Relaxed structures from a DFT study of the reaction BH2* → BH* + H* (decomposition of an adsorbed fragment; the group's H moves to a surface C atom that is bonded to its site) at two bonded surface atoms (Si-BH2 and bare C) on otherwise H-covered 4H-SiC(11-20)

They can include metastable forms and reference structures, such as a clean host or a free molecule. Learned potentials proposed many of the starting structures, and made any amorphous part.

A slab (BC40H32Si40, net moment 1 μB), relaxed in r2SCAN+rVV10 with the first 32 atoms held:
113
Lattice="10.6518 0 0 0 10.0684 0 0 0 22.5" pbc="T T F"
H 0.185 2.021 6
H 5.511 2.021 6
H 3.736 4.538 6
H 9.062 4.538 6
H 1.59 7.055 6
H 6.916 7.055 6
H 3.365 9.572 6
H 8.691 9.572 6
H 3.172 2.25 6.335
H 8.498 2.25 6.335
H 1.397 4.767 6.335
H 6.723 4.767 6.335
H 3.929 7.284 6.335
H 9.255 7.284 6.335
H 0.379 9.801 6.335
H 5.704 9.801 6.335
Si 2.663 0 7.217
Si 7.989 0 7.217
C 2.663 1.89 7.217
C 7.989 1.89 7.217
Si 0.888 2.517 7.217
Si 6.213 2.517 7.217
C 0.888 4.407 7.217
C 6.213 4.407 7.217
Si 4.438 5.034 7.217
Si 9.764 5.034 7.217
C 4.438 6.924 7.217
C 9.764 6.924 7.217
Si 0.888 7.551 7.217
Si 6.213 7.551 7.217
C 0.888 9.441 7.217
C 6.213 9.441 7.217
Si 5.316 0.004 8.739
Si 10.643 0.004 8.739
C -0.001 1.895 8.744
C 5.325 1.894 8.744
Si 3.555 2.522 8.741
Si 8.88 2.521 8.739
C 3.555 4.402 8.749
C 8.881 4.402 8.743
Si 1.785 5.038 8.739
Si 7.111 5.039 8.733
C 1.777 6.929 8.743
C 7.103 6.929 8.741
Si 3.546 7.554 8.739
Si 8.872 7.556 8.738
C 3.546 9.436 8.745
C 8.872 9.437 8.745
Si 2.659 0.004 10.279
Si 7.983 0.003 10.279
C 2.665 1.896 10.277
C 7.989 1.895 10.276
Si 0.891 2.519 10.279
Si 6.216 2.519 10.281
C 0.892 4.406 10.273
C 6.216 4.406 10.263
Si 4.441 5.036 10.29
Si 9.772 5.037 10.275
C 4.437 6.928 10.276
C 9.764 6.93 10.273
Si 0.885 7.554 10.277
Si 6.21 7.554 10.275
C 0.884 9.441 10.274
C 6.209 9.439 10.274
Si 10.645 0.003 11.811
C 5.322 1.883 11.819
C 10.648 1.892 11.816
Si 3.555 2.524 11.817
Si 8.88 2.524 11.81
C 3.542 4.405 11.834
C 8.881 4.405 11.808
Si 1.774 5.037 11.815
Si 7.123 5.05 11.795
C 1.775 6.925 11.814
C 7.109 6.931 11.806
Si 3.544 7.557 11.807
Si 8.875 7.56 11.808
C 3.547 9.437 11.816
C 8.876 9.44 11.816
Si 5.32 10.062 11.815
C 6.131 4.353 13.178
Si 2.654 0.011 13.338
Si 7.986 0.012 13.342
C 2.64 1.881 13.318
C 7.976 1.886 13.326
Si 0.889 2.525 13.339
Si 6.23 2.528 13.345
C 0.848 4.387 13.314
Si 9.754 5.048 13.34
C 4.453 6.939 13.317
C 9.779 6.921 13.319
Si 6.215 7.543 13.336
Si 0.879 7.556 13.334
C 0.91 9.418 13.314
C 6.243 9.411 13.318
Si 4.435 5.059 13.39
H 3.144 2.243 14.22
H 8.49 2.254 14.221
H 1.356 4.736 14.221
H 3.962 7.347 14.209
H 9.27 7.294 14.216
H 0.396 9.766 14.22
H 5.727 9.755 14.224
H 0.202 2.053 14.578
H 5.524 2.094 14.594
H 9.045 4.584 14.568
H 6.898 7.042 14.565
H 1.575 7.082 14.573
H 3.342 9.62 14.58
H 8.677 9.617 14.581
B 3.866 4.618 15.263
H 2.934 3.99 15.667
H 4.59 5.096 16.091
